Relaxed surfaces of SiC (P63mc)

Miller indices refer to the conventional cell with roughly a = 3.1 Å, c = 5.0 Å. A slab's termination, or an adsorbate's site, needn't be the most stable one. Unless it was free, the lattice is the bulk crystal's, which may come from another functional.

A (10-16) slab (52 C and 52 Si atoms), relaxed in r2SCAN with the first 44 atoms held:
104
Lattice="6.1489 0 0 0 16.7532 0 0 0 24.2064" pbc="T T F"
C 1.537 6.329 10.067
C 4.612 6.329 10.067
Si 1.537 8.21 10.13
Si 4.612 8.21 10.13
C 1.537 13.859 10.335
C 4.612 13.859 10.335
Si 0 14.894 10.664
Si 3.074 14.894 10.664
C 0 3.79 10.869
C 3.074 3.79 10.869
Si 0 5.671 10.932
Si 3.074 5.671 10.932
C 0 11.32 11.136
C 3.074 11.32 11.136
Si 1.537 12.355 11.466
Si 4.612 12.355 11.466
C 1.537 1.251 11.671
C 4.612 1.251 11.671
Si 1.537 3.132 11.733
Si 4.612 3.132 11.733
C 1.537 8.781 11.938
C 4.612 8.781 11.938
Si 0 9.816 12.268
Si 3.074 9.816 12.268
Si 0 0.593 12.535
Si 3.074 0.593 12.535
C 0 15.465 12.473
C 3.074 15.465 12.473
C 0 6.242 12.74
C 3.074 6.242 12.74
Si 1.537 7.277 13.07
Si 4.612 7.277 13.07
C 1.537 12.926 13.275
C 4.612 12.926 13.275
Si 1.537 14.808 13.337
Si 4.612 14.808 13.337
C 1.537 3.703 13.542
C 4.612 3.703 13.542
Si 0 4.738 13.872
Si 3.074 4.738 13.872
C 0 10.387 14.077
C 3.074 10.387 14.077
Si 0 12.269 14.139
Si 3.074 12.269 14.139
Si 4.613 1.146 6.915
C 1.538 7.286 7.226
C 4.612 7.279 7.223
Si 0 8.008 7.68
Si 3.076 8.008 7.68
C 0.021 14.333 7.75
C 3.056 14.333 7.749
C 1.539 0.737 7.781
Si 3.115 16.16 7.824
Si 6.11 16.16 7.825
C 0.014 4.692 8.012
C 3.061 4.697 8.022
Si 4.614 5.65 8.096
Si 1.536 5.675 8.144
Si 4.613 13.495 8.341
Si 1.539 13.471 8.351
C 1.538 11.623 8.549
C 4.612 11.635 8.546
C 1.539 1.951 8.557
C 4.612 2.07 8.667
Si 3.104 3.161 8.946
Si 6.12 3.161 8.942
Si 0.001 10.878 9.23
Si 3.075 10.878 9.231
C 3.077 8.961 9.274
C 6.147 8.961 9.275
C 3.09 16.447 9.687
C 6.131 16.447 9.688
Si 4.61 0.711 9.917
Si 1.537 0.62 9.965
C 0.002 1.203 14.226
C 3.059 1.207 14.284
Si 1.526 2.194 14.627
Si 4.608 2.164 14.578
C 1.552 7.777 14.943
C 4.579 7.784 14.944
Si 1.537 9.695 14.988
Si 4.609 9.701 14.991
C 4.624 15.537 15.231
C 1.524 15.568 15.319
Si 6.137 7.001 15.43
Si 3.102 16.598 15.573
Si 6.123 16.673 15.557
C 3.067 5.066 15.824
C 0.013 5.211 15.783
Si 3.065 7.068 15.944
C 3.094 12.988 16.015
C 6.125 12.981 16.021
Si 1.53 13.897 15.985
Si 4.658 4.281 16.348
C 1.303 2.424 16.535
C 4.834 2.433 16.527
Si 4.616 14.087 16.455
C 0.018 1.729 16.663
Si 1.484 4.35 16.735
C 1.537 10.434 16.68
C 4.61 10.444 16.682
Si 0.001 11.269 16.703
Si 3.071 11.273 16.707
Si 3.08 1.473 17.387

A (10-15) slab (22 C and 22 Si atoms), relaxed in r2SCAN with the first 20 atoms held:
44
Lattice="3.0745 0 0 1.5372 14.2368 0 0 0 25.1564" pbc="T T F"
C 1.537 4.192 10.634
Si 3.074 12.777 10.748
C 3.074 10.896 10.792
Si 3.074 5.244 10.905
C 3.074 1.702 11.578
C 1.537 8.406 11.735
Si 1.537 10.287 11.691
Si 1.537 2.754 11.849
C 3.074 13.449 12.521
Si 3.074 7.798 12.635
C 3.074 5.916 12.679
Si 3.074 0.264 12.792
C 1.537 10.96 13.465
C 1.537 3.426 13.622
Si 1.537 5.308 13.579
Si 3.074 12.011 13.736
C 3.074 8.47 14.409
Si 3.074 2.818 14.522
C 3.074 0.936 14.566
Si 1.537 9.522 14.679
C 3.074 0.018 7.022
Si 1.537 0.81 7.335
C 3.074 11.7 7.989
Si 1.537 12.667 7.996
C 3.074 5.039 8.558
C 1.537 1.999 8.78
Si 1.537 3.984 8.816
C 1.537 9.134 8.824
Si 3.074 10.134 8.961
C 3.074 6.378 9.401
Si 1.537 7.523 9.617
Si 3.074 1.198 9.712
C 1.537 13.488 9.865
Si 1.537 0.109 15.135
C 1.537 6.02 15.324
Si 3.074 6.995 15.538
C 3.074 12.62 15.602
C 3.074 3.571 16.207
Si 1.537 4.435 16.472
C 1.537 10.072 16.556
Si 1.537 12.109 16.721
Si 3.074 9.229 17.07
C 3.074 7.463 17.469
Si 1.537 6.448 17.981

A (0001) slab (6 C and 6 Si atoms), relaxed in r2SCAN with the first 4 atoms held:
12
Lattice="3.0745 0 0 -1.5372 2.6626 0 0 0 26.9592" pbc="T T F"
C 0 1.775 11.905
Si 1.537 0.888 12.531
C 1.537 0.888 14.428
Si 0 1.775 15.054
C 0 1.775 7.066
Si 1.537 0.888 7.422
C 1.537 0.888 9.425
Si 0 1.775 9.982
C 0 1.775 16.97
Si 1.537 0.888 17.58
C 1.537 0.888 19.515
Si 0 1.775 20.104

A (11-25) slab (52 C and 52 Si atoms), relaxed in r2SCAN with the first 38 atoms held:
104
Lattice="9.5719 0 0 -2.9625 10.23 0 0 0 24.6862" pbc="T T F"
C 2.19 1.558 10.554
C 0.709 6.673 10.554
Si 8.293 0.554 10.656
Si 6.812 5.669 10.656
C 6.482 0.953 10.976
C 5.001 6.068 10.976
Si 1.532 5.064 11.078
Si 0.051 10.179 11.078
C 0.215 3.758 11.398
C -1.266 8.873 11.398
Si 6.318 2.754 11.5
Si 4.837 7.869 11.5
C 4.507 3.153 11.82
C 3.026 8.268 11.82
Si 1.039 2.149 11.921
Si -0.443 7.264 11.921
C 9.293 0.843 12.242
C 7.812 5.958 12.242
Si 4.343 4.954 12.343
Si 2.862 10.069 12.343
C 4.013 0.238 12.663
C 2.532 5.353 12.663
Si -0.937 4.349 12.765
Si -2.418 9.464 12.765
C 7.318 3.043 13.085
C 5.837 8.158 13.085
Si 3.849 2.039 13.187
Si 2.368 7.154 13.187
C 2.038 2.438 13.507
C 0.557 7.553 13.507
Si 8.142 1.434 13.608
Si 6.66 6.549 13.608
C 6.824 0.128 13.929
C 5.343 5.243 13.929
Si 1.874 4.239 14.03
Si 0.393 9.354 14.03
C 0.063 4.638 14.35
C -1.418 9.753 14.35
C 5.699 8.23 7.177
Si 6.614 9.738 7.199
Si 3.547 1.594 7.564
C 1.972 2.421 7.621
Si 1.927 6.664 7.584
C 0.388 7.544 7.593
Si 8.143 1.408 7.741
C 8.035 3.453 7.736
Si 6.219 6.689 7.882
C 6.74 0.242 8.015
C 5.239 5.227 8.019
Si 1.576 4.164 8.087
Si 0.229 9.348 8.126
C -0.405 4.357 8.275
Si 4.415 8.785 8.395
C -1.588 9.754 8.441
Si 6.148 3.729 8.518
C 4.793 2.324 8.783
Si -0.394 6.363 8.834
C 3.18 7.372 8.797
Si 1.24 1.342 8.947
Si 5.58 0.691 9.337
Si 4.037 5.756 9.325
C 7.446 6.816 9.274
C 9.033 1.671 9.392
C 2.652 4.48 9.688
C 1.242 9.621 9.707
Si -2.291 8.615 9.814
Si -0.812 3.422 9.894
C 5.458 8.978 10.122
Si 3.529 2.881 10.192
C 6.988 3.876 10.21
Si 2.024 7.985 10.205
Si 6.116 3.615 14.439
Si 4.723 8.755 14.467
C 4.814 2.366 14.747
Si 1.33 1.294 14.791
C 3.333 7.466 14.824
Si -0.114 6.468 14.913
Si 5.715 0.773 15.222
C -0.465 1.766 15.151
C -1.927 6.728 15.22
Si 4.125 5.846 15.389
C 1.446 9.833 15.49
C 2.848 4.499 15.686
Si -1.884 8.543 15.746
Si -0.659 3.561 15.776
C 5.979 9.07 16.066
Si 3.589 2.785 16.19
C 7.012 3.772 16.19
Si 2.263 8.348 16.201
Si 6.642 5.619 16.349
C 2.217 1.498 16.388
Si 8.646 0.585 16.533
C 0.549 7.523 16.47
C 6.837 0.477 16.918
C 5.116 6.312 16.909
C -0.331 8.515 16.875
Si 3.477 0.258 16.972
Si 4.888 8.085 17.133
Si 1.748 4.973 17.224
C 0.409 3.755 17.257
C 3.496 9.229 17.307
Si 0.77 2.029 17.364
Si 6.162 2.171 17.392
C 4.426 1.969 17.611

A (20-23) slab (40 C and 40 Si atoms), relaxed in r2SCAN with the first 30 atoms held:
80
Lattice="6.1489 0 0 1.5372 12.8694 0 0 0 24.1582" pbc="T T F"
Si 1.537 0.118 10.728
Si 4.612 0.118 10.728
Si 1.537 3.197 10.902
Si 4.612 3.197 10.902
C 1.537 8.866 10.861
C 4.612 8.866 10.861
C 1.537 11.945 11.035
C 4.612 11.945 11.035
Si 3.074 5.726 11.772
Si 6.149 5.726 11.772
C 1.537 1.605 11.905
C 4.612 1.605 11.905
Si 3.074 8.806 11.946
Si 6.149 8.806 11.946
C 1.537 4.684 12.079
C 4.612 4.684 12.079
Si 1.537 11.335 12.816
Si 4.612 11.335 12.816
C 3.074 7.213 12.949
C 6.149 7.213 12.949
Si 3.074 1.545 12.99
Si 6.149 1.545 12.99
C 3.074 10.293 13.123
C 6.149 10.293 13.123
Si 1.537 4.074 13.859
Si 4.612 4.074 13.859
Si 1.537 7.153 14.033
Si 4.612 7.153 14.033
C 1.537 12.822 13.993
C 4.612 12.822 13.993
C 6.149 3.57 7.379
Si 2.95 12.162 7.637
Si 6.272 12.16 7.64
C 1.271 4.288 7.718
C 4.879 4.292 7.717
C 1.536 8.076 7.923
C 4.613 8.085 7.929
Si 3.072 8.934 7.914
Si 6.152 8.936 7.923
Si 3.075 4.471 8.456
Si 6.148 2.003 8.573
C 3.07 10.592 8.732
C 6.153 10.593 8.738
C 1.495 0.793 8.853
C 4.653 0.792 8.853
Si 3.074 1.685 8.881
Si 6.149 4.881 8.918
Si 1.568 7.316 9.607
Si 4.582 7.319 9.61
Si 1.539 10.47 9.838
Si 4.61 10.476 9.827
C 3.075 3.206 9.861
C 3.076 6.216 9.862
C 6.148 3.279 9.965
C 6.149 6.374 10.006
C 3.069 3.061 14.183
C 6.157 3.061 14.181
Si 3.083 9.645 14.808
Si 6.155 9.651 14.823
C 1.512 5.659 14.978
Si 4.616 0.019 15.14
Si 3.077 12.772 15.098
C 4.613 5.559 15.161
C 1.559 8.664 15.192
C 4.604 8.655 15.185
Si 6.246 2.312 16.034
Si 2.971 5.348 16.022
Si 2.982 2.283 16.053
C 3.088 11.068 16.097
C 6.161 11.133 16.102
C 1.531 1.253 16.206
C 4.617 1.505 16.204
Si 6.229 5.578 16.226
C 0.839 3.915 16.832
C 2.213 3.87 16.877
Si 1.542 10.441 16.862
Si 4.636 10.459 16.869
Si 1.578 8.045 17.026
Si 4.624 8.067 17.025
C 6.167 7.118 17.252

A (11-26) slab (28 C and 28 Si atoms), relaxed in r2SCAN with the first 20 atoms held:
56
Lattice="5.3251 0 0 0 10.5131 0 0 0 24.0481" pbc="T T F"
Si 4.438 1.084 10.36
Si 3.55 6.34 10.36
C 4.438 4.691 10.549
C 3.55 9.948 10.549
Si 0.888 4.991 11.098
Si 1.775 10.248 11.098
C 1.775 3.342 11.286
C 0.888 8.599 11.286
Si 3.55 3.643 11.836
Si 4.438 8.899 11.836
C 4.438 1.994 12.024
C 3.55 7.25 12.024
Si 0.888 2.294 12.573
Si 1.775 7.551 12.573
C 1.775 0.645 12.762
C 0.888 5.902 12.762
Si 3.55 0.946 13.311
Si 4.438 6.202 13.311
C 3.55 4.553 13.499
C 4.438 9.81 13.499
C 1.402 1.812 7.513
Si 3.193 1.322 7.639
C 3.554 4.856 7.607
C 4.203 10.349 7.613
Si 4.784 6.136 7.678
Si 0.638 0.108 8.096
Si 1.772 4.994 8.123
C 0.96 3.197 8.228
C 1.624 9.023 8.387
Si 3.429 9.124 8.735
Si 4.47 3.73 8.781
C 4.4 7.437 9.008
C 3.573 2.208 9.194
Si 0.862 7.79 9.529
Si 1.786 2.405 9.684
C 1.753 6.048 9.791
C 0.868 0.815 9.922
Si 1.782 4.862 13.983
Si 0.904 10.075 14.013
C 0.86 3.22 14.229
C 1.787 8.427 14.258
Si 4.4 3.508 14.812
Si 3.559 8.745 14.843
C 3.504 1.9 15.015
C 4.474 7.112 15
Si 1.733 2.196 15.54
C 1.854 5.72 15.739
Si 0.913 7.417 15.668
C 0.846 0.575 15.81
Si 4.366 0.616 15.986
Si 3.655 5.847 16.007
C 4.537 4.389 16.44
C 3.452 9.726 16.414
Si 0.983 4.277 16.492
Si 1.709 9.695 16.756
C 0.891 8.252 17.245

A (21-30) slab (22 C and 22 Si atoms), relaxed in r2SCAN+rVV10:
44
Lattice="5.041 0 0 0 8.1264 0 0 0 24.1089" pbc="T T F"
C 1.837 6.358 6.886
Si 0.112 6.24 7.077
C 4.358 4.657 7.227
Si 2.627 4.841 7.371
C 1.867 1.14 7.94
Si 0.142 1.088 8.1
Si 2.507 7.575 8.105
C 4.395 7.562 8.129
Si 0.01 4.042 8.824
C 1.895 4.035 8.862
Si 2.527 2.304 9.171
C 4.412 2.324 9.207
Si 0.04 6.949 9.88
C 1.931 6.961 9.865
Si 2.549 5.226 10.211
C 4.444 5.208 10.201
Si 0.038 1.742 10.899
C 1.926 1.75 10.89
Si 2.545 0.002 11.205
C 4.445 8.124 11.208
Si 0.028 4.646 11.882
C 1.922 4.638 11.885
Si 2.549 2.9 12.226
C 4.442 2.908 12.224
Si 0.025 7.544 12.904
C 1.925 7.548 12.901
Si 2.558 5.804 13.21
C 4.447 5.796 13.219
Si 0.028 2.32 13.897
C 1.924 2.338 13.908
Si 2.56 0.597 14.229
C 4.452 0.585 14.244
Si 0.006 5.242 14.938
C 1.892 5.222 14.902
C 4.416 3.511 15.247
Si 2.53 3.504 15.285
Si 2.663 6.458 16.009
C 1.875 8.111 15.98
Si 5.027 8.098 16.004
C 4.388 6.406 16.169
Si 0.107 2.705 16.738
C 1.837 2.889 16.882
Si 2.632 1.306 17.032
C 4.358 1.188 17.223
